Relaxed structures from a DFT study of the Σ3 (110)/(114)[1-10] asymmetric tilt grain boundary in diamond-cubic Ge

They can include metastable forms and reference structures, such as a clean host or a free molecule. Learned potentials proposed many of the starting structures, and made any amorphous part.

One form of the boundary (Ge192), relaxed in r2SCAN:
192
Lattice="8.028 0 -0.0001 0 17.03 0.0107 0.0028 5.8012 32.2591" pbc="T T T"
Ge 3.014 9.238 0.076
Ge 7.021 9.228 0.078
Ge 1 13.555 0.112
Ge 5.021 13.554 0.123
Ge 3.011 14.949 0.075
Ge 7.024 14.954 0.071
Ge 5.015 6.237 1.814
Ge 1.006 6.257 1.819
Ge 3.007 4.863 1.898
Ge 7.027 4.869 1.902
Ge 1.005 0.792 2.028
Ge 5.016 0.788 2.014
Ge 3.008 16.419 2.043
Ge 7.027 16.422 2.041
Ge 3.011 10.668 2.091
Ge 7.024 10.667 2.089
Ge 1.003 12.095 2.094
Ge 5.018 12.103 2.117
Ge 1.004 7.63 3.815
Ge 5.017 7.648 3.772
Ge 1.004 2.212 4.048
Ge 5.017 2.204 4.028
Ge 3.012 3.614 4.027
Ge 7.023 3.614 4.026
Ge 3.014 9.286 4.111
Ge 7.021 9.284 4.109
Ge 1.003 13.61 4.06
Ge 5.018 13.634 4.086
Ge 2.998 15.036 4.062
Ge 7.036 15.037 4.06
Ge 1.002 10.054 5.609
Ge 5.019 10.094 5.582
Ge 5.017 6.462 5.925
Ge 3.025 5.052 6.046
Ge 7.01 5.053 6.042
Ge 1.004 6.432 5.962
Ge 5.017 17.83 6.043
Ge 2.99 16.451 6.093
Ge 7.045 16.452 6.092
Ge 1.003 17.918 6.121
Ge 1.005 12.389 6.197
Ge 5.017 12.41 6.22
Ge 1.005 8.425 7.433
Ge 5.018 8.458 7.398
Ge 3.005 12.754 7.547
Ge 7.032 12.752 7.545
Ge 5.016 2.216 8.046
Ge 3.064 3.718 8.112
Ge 6.968 3.718 8.105
Ge 1.003 2.34 8.17
Ge 3.004 15.103 8.174
Ge 7.033 15.102 8.173
Ge 3.023 8.816 8.767
Ge 7.013 8.82 8.765
Ge 3.01 11.197 9.451
Ge 7.026 11.199 9.452
Ge 5.018 15.524 9.496
Ge 1.005 15.552 9.507
Ge 3.723 5 10.149
Ge 6.308 5.008 10.134
Ge 5.019 17.876 10.124
Ge 1.005 17.906 10.172
Ge 3.068 7.334 10.726
Ge 6.966 7.338 10.723
Ge 1.005 11.676 10.782
Ge 5.017 11.677 10.785
Ge 5.017 14.046 11.456
Ge 1.006 14.052 11.458
Ge 3.031 18.327 11.487
Ge 7.007 18.331 11.484
Ge 1.003 7.774 12.033
Ge 3.086 3.655 12.138
Ge 6.961 3.666 12.11
Ge 5.018 7.903 12.118
Ge 1.005 10.178 12.731
Ge 5.017 10.259 12.792
Ge 3.013 14.511 12.798
Ge 7.024 14.506 12.791
Ge 0.998 4.143 13.378
Ge 3.017 16.876 13.468
Ge 7.02 16.871 13.46
Ge 5.037 4.086 13.557
Ge 1.006 6.476 14.117
Ge 5.019 6.476 14.131
Ge 2.992 10.7 14.105
Ge 7.045 10.692 14.104
Ge 3 13.067 14.786
Ge 7.036 13.062 14.779
Ge 1 17.343 14.79
Ge 5.024 17.334 14.81
Ge 0.982 19.722 15.401
Ge 7.028 6.937 15.461
Ge 3.012 6.961 15.459
Ge 5.042 19.685 15.522
Ge 3.008 9.325 16.139
Ge 7.031 9.299 16.129
Ge 5.023 13.527 16.116
Ge 0.999 13.552 16.127
Ge 2.989 3.167 16.733
Ge 1.003 15.915 16.795
Ge 5.019 15.891 16.796
Ge 7.049 3.129 16.855
Ge 3.007 5.518 17.445
Ge 7.031 5.508 17.465
Ge 0.995 9.789 17.476
Ge 5.03 9.785 17.469
Ge 3.011 16.375 18.124
Ge 7.024 16.375 18.139
Ge 0.986 12.16 18.152
Ge 5.039 12.152 18.151
Ge 2.994 18.765 18.699
Ge 1.01 5.98 18.796
Ge 5.014 5.975 18.788
Ge 7.033 18.708 18.877
Ge 1.007 8.345 19.464
Ge 5.018 8.341 19.458
Ge 3.013 12.593 19.463
Ge 7.026 12.674 19.525
Ge 3.013 14.948 20.137
Ge 1.07 19.185 20.145
Ge 4.944 19.197 20.118
Ge 7.028 15.077 20.223
Ge 1.023 4.521 20.771
Ge 5 4.524 20.769
Ge 3.014 8.806 20.799
Ge 7.024 8.8 20.797
Ge 3.013 11.174 21.47
Ge 7.025 11.175 21.474
Ge 1.064 15.514 21.533
Ge 4.963 15.517 21.529
Ge 7.026 4.946 22.084
Ge 3.012 4.975 22.131
Ge 1.723 17.844 22.121
Ge 4.308 17.851 22.106
Ge 7.026 7.3 22.748
Ge 3.012 7.327 22.759
Ge 1.005 11.652 22.804
Ge 5.02 11.655 22.805
Ge 1.018 14.031 23.49
Ge 5.007 14.035 23.488
Ge 0.997 7.749 24.083
Ge 5.027 7.748 24.082
Ge 4.966 19.134 24.144
Ge 7.028 20.512 24.085
Ge 1.063 19.134 24.15
Ge 3.015 20.636 24.209
Ge 0.999 10.099 24.71
Ge 5.026 10.098 24.709
Ge 7.026 14.426 24.823
Ge 3.013 14.393 24.858
Ge 3.013 10.442 26.035
Ge 7.027 4.934 26.135
Ge 7.025 10.463 26.058
Ge 3.014 5.021 26.212
Ge 0.986 6.4 26.163
Ge 5.04 6.4 26.162
Ge 1.02 17.799 26.213
Ge 5.006 17.799 26.209
Ge 3.014 16.389 26.331
Ge 7.027 16.42 26.293
Ge 7.028 12.797 26.647
Ge 3.012 12.757 26.674
Ge 1.009 13.568 28.146
Ge 5.017 13.566 28.144
Ge 0.994 7.815 28.195
Ge 5.032 7.815 28.194
Ge 3.013 9.217 28.169
Ge 7.027 9.241 28.195
Ge 1.007 19.237 28.23
Ge 5.019 19.237 28.229
Ge 3.013 20.648 28.228
Ge 7.027 20.639 28.208
Ge 7.027 15.222 28.441
Ge 3.013 15.203 28.483
Ge 3.013 10.748 30.139
Ge 1.004 6.43 30.214
Ge 5.022 6.433 30.212
Ge 7.028 10.756 30.162
Ge 1.006 12.185 30.166
Ge 5.02 12.183 30.164
Ge 3.014 22.063 30.241
Ge 7.026 22.059 30.228
Ge 3.016 16.614 30.441
Ge 7.025 16.595 30.437
Ge 1.003 17.983 30.353
Ge 5.023 17.988 30.358
Ge 3.009 9.297 32.132
Ge 7.031 9.297 32.143
Ge 1.006 7.897 32.184
Ge 5.02 7.902 32.181
Ge 1.01 13.624 32.178
Ge 5.016 13.613 32.179

One form of the boundary (Ge194), relaxed in r2SCAN:
194
Lattice="8.028 0 0 4.014 17.03 0 -2.0075 6.7171 32.8366" pbc="T T T"
Ge 2.007 6.348 0.911
Ge 6.021 6.42 0.941
Ge 6.021 0.609 0.984
Ge 2.007 0.772 1.043
Ge 4.075 2.093 0.986
Ge 7.967 2.094 0.988
Ge 3.991 7.802 0.995
Ge 8.051 7.802 0.993
Ge 4.041 13.514 1.037
Ge 8 13.515 1.038
Ge 6.021 12.053 1.06
Ge 10.035 12.133 1.071
Ge 2.007 4.763 2.773
Ge 4.091 3.533 2.968
Ge 7.952 3.533 2.97
Ge 6.021 5.072 2.979
Ge 3.964 9.24 3.003
Ge 8.079 9.24 3.001
Ge 6.021 10.598 3.057
Ge 10.035 10.723 3.07
Ge 4.06 14.911 3.073
Ge 7.982 14.912 3.074
Ge 10.035 16.291 3.064
Ge 6.021 16.395 3.07
Ge 2.007 6.132 4.706
Ge 6.019 6.556 4.987
Ge 3.807 7.781 4.965
Ge 8.232 7.779 4.96
Ge 10.035 17.787 5.034
Ge 4.049 2.226 5.061
Ge 7.994 2.225 5.062
Ge 10.035 12.171 5.09
Ge 4.086 13.473 5.095
Ge 7.957 13.474 5.096
Ge 6.022 17.866 5.073
Ge 6.022 11.883 5.159
Ge 2 8.622 6.552
Ge 2.007 5.032 6.922
Ge 6.022 5.249 7.025
Ge 10.036 16.344 7.018
Ge 4.063 3.721 7.063
Ge 7.98 3.721 7.065
Ge 4.053 14.975 7.065
Ge 7.99 14.975 7.068
Ge 6.022 16.475 7.105
Ge 6.023 10.291 7.233
Ge 2.006 10.919 7.203
Ge 6.024 7.464 8.269
Ge 2.002 7.025 8.389
Ge 4.075 11.183 8.479
Ge 7.968 11.184 8.484
Ge 10.038 17.796 9.001
Ge -0.066 2.297 9.078
Ge 4.083 2.294 9.074
Ge 4.061 13.564 9.099
Ge 7.981 13.565 9.103
Ge 6.022 17.953 9.129
Ge 4.027 7.461 9.702
Ge 8.013 7.455 9.721
Ge 10.037 13.992 10.396
Ge 3.972 9.788 10.485
Ge 8.069 9.786 10.491
Ge 6.019 14.087 10.463
Ge 10.036 16.372 11.04
Ge 4.732 3.561 11.113
Ge 7.314 3.561 11.122
Ge 6.02 16.455 11.11
Ge 4.095 5.915 11.626
Ge 7.945 5.913 11.658
Ge 6.019 10.248 11.766
Ge 2.009 10.262 11.832
Ge 2.009 12.626 12.441
Ge 6.019 12.619 12.434
Ge 3.987 16.862 12.418
Ge 8.055 16.859 12.413
Ge 2.022 6.344 12.942
Ge 6.003 6.478 13.069
Ge 3.938 19.222 13.09
Ge 8.1 19.22 13.076
Ge 2.012 8.727 13.728
Ge 6.015 8.829 13.769
Ge 4.015 13.082 13.77
Ge 8.028 13.082 13.761
Ge 6.026 19.699 14.336
Ge 4.01 15.446 14.423
Ge 8.032 15.443 14.418
Ge 10.025 19.651 14.523
Ge 2.031 5.017 15.027
Ge 5.997 5.017 15.065
Ge 3.997 9.254 15.097
Ge 8.044 9.252 15.077
Ge 8.042 11.627 15.738
Ge 6.024 15.916 15.74
Ge 4 11.642 15.761
Ge 10.032 15.907 15.759
Ge 0.006 5.506 16.325
Ge 4.008 5.469 16.446
Ge 6.026 18.278 16.39
Ge 10.028 18.241 16.512
Ge 0.002 7.841 17.077
Ge 4.011 7.831 17.097
Ge 1.993 12.12 17.099
Ge 6.035 12.106 17.075
Ge 6.037 14.493 17.739
Ge 1.991 14.496 17.759
Ge 4.037 18.73 17.772
Ge 8.004 18.73 17.81
Ge 0.01 4.096 18.313
Ge 2.003 8.304 18.419
Ge 6.024 8.301 18.414
Ge 4.008 4.049 18.501
Ge 2.007 10.665 19.075
Ge 6.02 10.665 19.066
Ge 4.02 14.918 19.067
Ge 8.022 15.021 19.108
Ge 6.096 4.525 19.746
Ge 1.934 4.527 19.761
Ge 4.031 17.269 19.768
Ge 8.013 17.403 19.895
Ge 1.979 6.888 20.424
Ge 6.048 6.885 20.419
Ge 4.016 11.129 20.402
Ge 8.025 11.121 20.396
Ge 8.026 13.486 21.005
Ge 4.016 13.499 21.07
Ge 2.089 17.834 21.178
Ge 5.939 17.832 21.21
Ge 4.015 7.292 21.726
Ge 2.721 20.186 21.714
Ge 5.303 20.186 21.723
Ge -0.002 7.375 21.796
Ge 1.965 13.961 22.346
Ge 4.016 9.66 22.374
Ge -0.003 9.755 22.44
Ge 6.063 13.959 22.352
Ge 2.021 16.292 23.116
Ge 6.008 16.286 23.134
Ge 4.013 5.794 23.707
Ge 2.053 10.182 23.733
Ge 5.973 10.183 23.738
Ge -0.003 5.951 23.836
Ge 5.951 21.453 23.763
Ge 10.101 21.45 23.758
Ge 2.067 12.564 24.353
Ge 5.96 12.564 24.357
Ge 8.032 16.722 24.448
Ge 4.01 16.283 24.568
Ge 8.029 12.828 25.633
Ge 4.012 13.456 25.604
Ge 4.013 7.272 25.732
Ge -0.001 7.403 25.818
Ge 2.044 8.773 25.769
Ge 5.981 8.773 25.772
Ge 4.012 18.498 25.812
Ge 2.054 20.026 25.772
Ge 5.972 20.026 25.773
Ge 8.027 18.715 25.915
Ge 8.034 15.125 26.285
Ge 2.078 10.273 27.74
Ge 5.949 10.274 27.742
Ge 0 11.576 27.746
Ge 4.012 11.864 27.678
Ge 4.013 5.881 27.764
Ge -0.001 5.96 27.803
Ge 4.015 17.191 27.849
Ge 2.04 21.522 27.774
Ge 5.986 21.521 27.776
Ge 1.803 15.969 27.877
Ge 6.228 15.966 27.872
Ge 8.028 17.615 28.131
Ge 4.013 7.353 29.766
Ge -0.001 7.456 29.772
Ge 2.052 8.835 29.762
Ge 5.975 8.836 29.763
Ge -0.001 13.024 29.767
Ge 4.013 13.149 29.78
Ge 1.956 14.507 29.836
Ge 6.071 14.507 29.833
Ge 4.014 18.676 29.858
Ge 2.083 20.214 29.867
Ge 5.944 20.214 29.869
Ge 8.028 18.984 30.064
Ge 2.034 10.232 31.798
Ge 5.993 10.233 31.8
Ge 0 11.614 31.765
Ge 4.014 11.694 31.776
Ge 1.984 15.945 31.844
Ge 6.043 15.945 31.842
Ge 2.068 21.654 31.849
Ge 8.028 22.975 31.794
Ge 4.014 17.327 31.896
Ge 8.028 17.399 31.925
Ge 5.959 21.654 31.85
Ge 4.013 23.138 31.852

One form of the boundary (Ge190), relaxed in r2SCAN:
190
Lattice="8.028 0 0 4.014 17.03 0 4.014 -0.134 31.9632" pbc="T T T"
Ge 8.028 12.061 0.839
Ge 4.014 0.701 0.992
Ge 8.028 0.719 1
Ge 2.029 2.119 1.006
Ge 5.999 2.119 1.006
Ge 8.028 6.395 0.974
Ge 2.011 7.826 1.028
Ge 6.017 7.826 1.028
Ge 4.014 12.043 1.02
Ge 6.024 13.471 0.967
Ge 10.032 13.471 0.967
Ge 4.014 6.388 1.238
Ge 8.028 4.796 2.822
Ge 8.028 10.724 2.912
Ge 2.068 3.514 3.015
Ge 5.96 3.514 3.015
Ge 6.06 9.281 3.004
Ge 9.996 9.281 3.004
Ge 4.014 10.668 3.039
Ge 6.03 14.902 2.962
Ge 10.026 14.902 2.962
Ge 8.028 16.323 2.995
Ge 12.042 16.292 2.951
Ge 4.014 5.008 3.445
Ge 8.028 6.172 4.761
Ge 8.028 12.153 4.942
Ge 8.028 0.625 4.967
Ge 4.014 0.709 5.006
Ge 1.963 2.062 4.982
Ge 6.065 2.062 4.982
Ge 6.225 7.93 5.045
Ge 9.831 7.93 5.045
Ge 4.014 12.141 5.002
Ge 6.027 13.552 4.991
Ge 10.029 13.552 4.991
Ge 4.014 8.269 6.229
Ge 4.014 4.892 6.483
Ge 8.028 8.703 6.516
Ge 2.007 3.542 6.933
Ge 6.021 3.542 6.933
Ge 8.028 4.937 6.86
Ge 4.014 10.656 6.949
Ge 6.042 14.932 7.03
Ge 10.014 14.932 7.03
Ge 12.042 16.295 6.984
Ge 8.028 10.98 7.108
Ge 8.028 16.395 7.059
Ge 4.014 6.78 8.142
Ge 8.028 6.965 8.256
Ge 5.962 11.175 8.373
Ge 10.094 11.175 8.373
Ge 8.028 0.73 8.933
Ge 1.974 2.214 9.005
Ge 6.054 2.214 9.005
Ge 4.014 0.814 9.092
Ge 5.986 13.514 9.054
Ge 10.07 13.514 9.054
Ge 5.996 7.248 9.563
Ge 10.06 7.248 9.563
Ge 6.006 9.626 10.284
Ge 10.05 9.626 10.284
Ge 8.028 13.948 10.355
Ge 12.042 13.995 10.399
Ge 6.735 3.472 11.027
Ge 9.321 3.472 11.027
Ge 8.028 16.315 11.047
Ge 12.042 16.353 10.985
Ge 6.069 5.804 11.558
Ge 9.987 5.804 11.558
Ge 4.014 10.114 11.631
Ge 8.028 10.102 11.619
Ge 8.028 12.475 12.321
Ge 12.042 12.479 12.332
Ge 5.995 16.771 12.351
Ge 10.061 16.771 12.351
Ge 4.014 6.231 12.881
Ge 8.028 6.368 12.948
Ge 6.088 2.106 12.989
Ge 9.968 2.106 12.989
Ge 4.014 8.626 13.587
Ge 8.028 8.709 13.648
Ge 6.019 12.936 13.666
Ge 10.037 12.936 13.666
Ge 4.014 2.594 14.232
Ge 5.993 15.308 14.32
Ge 10.063 15.308 14.32
Ge 8.028 2.529 14.42
Ge 4.014 4.925 14.959
Ge 8.028 4.936 14.969
Ge 6 9.138 14.964
Ge 10.056 9.138 14.964
Ge 8.028 15.802 15.579
Ge 6.014 11.497 15.659
Ge 10.042 11.497 15.659
Ge 12.042 15.758 15.72
Ge 4.014 1.138 16.243
Ge 6.014 5.399 16.304
Ge 10.042 5.399 16.304
Ge 8.028 1.094 16.384
Ge 6 7.758 16.999
Ge 10.056 7.758 16.999
Ge 8.028 11.96 16.994
Ge 12.042 11.971 17.004
Ge 8.028 14.367 17.543
Ge 5.993 1.588 17.643
Ge 10.063 1.588 17.643
Ge 12.042 14.302 17.731
Ge 6.019 3.96 18.297
Ge 10.037 3.96 18.297
Ge 8.028 8.187 18.315
Ge 12.042 8.27 18.376
Ge 8.028 10.528 19.015
Ge 6.088 14.79 18.974
Ge 9.968 14.79 18.974
Ge 12.042 10.665 19.082
Ge 5.995 0.125 19.612
Ge 10.061 0.125 19.612
Ge 4.014 4.417 19.632
Ge 8.028 4.421 19.642
Ge 8.028 6.794 20.344
Ge 12.042 6.782 20.332
Ge 6.069 11.091 20.405
Ge 9.987 11.091 20.405
Ge 8.028 0.581 20.916
Ge 6.735 13.424 20.936
Ge 9.321 13.424 20.936
Ge 4.014 0.543 20.978
Ge 4.014 2.901 21.564
Ge 8.028 2.948 21.608
Ge 6.006 7.27 21.679
Ge 10.05 7.27 21.679
Ge 5.996 9.648 22.4
Ge 10.06 9.648 22.4
Ge 5.986 3.382 22.909
Ge 10.07 3.382 22.909
Ge 12.042 16.082 22.871
Ge 10.002 14.682 22.958
Ge 14.082 14.682 22.958
Ge 8.028 16.166 23.03
Ge 5.962 5.721 23.59
Ge 10.094 5.721 23.59
Ge 8.028 9.931 23.707
Ge 12.042 10.116 23.821
Ge 8.028 0.501 24.904
Ge 6.042 1.964 24.934
Ge 10.014 1.964 24.934
Ge 8.028 5.916 24.855
Ge 4.014 0.601 24.979
Ge 12.042 6.24 25.014
Ge 10.035 13.353 25.03
Ge 14.049 13.353 25.03
Ge 8.028 11.959 25.103
Ge 8.028 8.193 25.447
Ge 12.042 12.004 25.48
Ge 12.042 8.627 25.734
Ge 6.225 8.966 26.919
Ge 9.831 8.966 26.919
Ge 6.027 3.344 26.972
Ge 10.029 3.344 26.972
Ge 8.028 4.743 27.021
Ge 12.042 4.755 26.961
Ge 9.991 14.834 26.981
Ge 14.093 14.834 26.981
Ge 12.042 16.187 26.957
Ge 8.028 16.271 26.996
Ge 8.028 10.724 27.202
Ge 12.042 11.888 28.518
Ge 12.042 6.228 28.924
Ge 10.096 13.382 28.948
Ge 13.988 13.382 28.948
Ge 4.014 0.604 29.012
Ge 8.028 0.573 28.968
Ge 6.03 1.994 29.001
Ge 10.026 1.994 29.001
Ge 6.06 7.615 28.96
Ge 9.996 7.615 28.96
Ge 8.028 6.172 29.051
Ge 8.028 12.1 29.141
Ge 12.042 10.508 30.725
Ge 12.042 4.853 30.944
Ge 10.039 9.07 30.935
Ge 14.045 9.07 30.935
Ge 6.024 3.425 30.996
Ge 10.032 3.425 30.996
Ge 8.028 10.501 30.989
Ge 10.057 14.777 30.958
Ge 14.027 14.777 30.958
Ge 8.028 16.177 30.964
Ge 12.042 16.195 30.971
Ge 8.028 4.835 31.125
